Relaxed structures: CuAl2 with Zn on 4 of 8 Cu sites and Sb on 2 of 16 Al sites

The cell and atoms relaxed within their starting symmetry. The learned potential PET-MAD chose the sites of any additives.

The crystal (Al14Cu4Sb2Zn4), relaxed in r2SCAN:
{"group": "C2", "cell": {"a": 10.151, "b": 12.394, "c": 7.847, "beta": 128.34}, "sites": [["Al", "4c", 0.032, 0.7981, 0.3302], ["Al", "4c", 0.0338, 0.0403, 0.8457], ["Al", "4c", 0.0385, 0.2929, 0.3382], ["Al", "4c", 0.1837, 0.9415, 0.6401], ["Al", "4c", 0.1972, 0.2094, 0.1624], ["Al", "4c", 0.2153, 0.4409, 0.6529], ["Al", "4c", 0.2195, 0.7254, 0.1848], ["Cu", "2a", 0, 0.8729, 0], ["Cu", "2b", 0, 0.6318, 0.5], ["Cu", "4c", 0.2494, 0.871, 0.9944], ["Sb", "4c", 0.0982, 0.5592, 0.8758], ["Zn", "2a", 0, 0.38, 0], ["Zn", "2b", 0, 0.1188, 0.5], ["Zn", "4c", 0.2435, 0.6196, 0.4915]]}
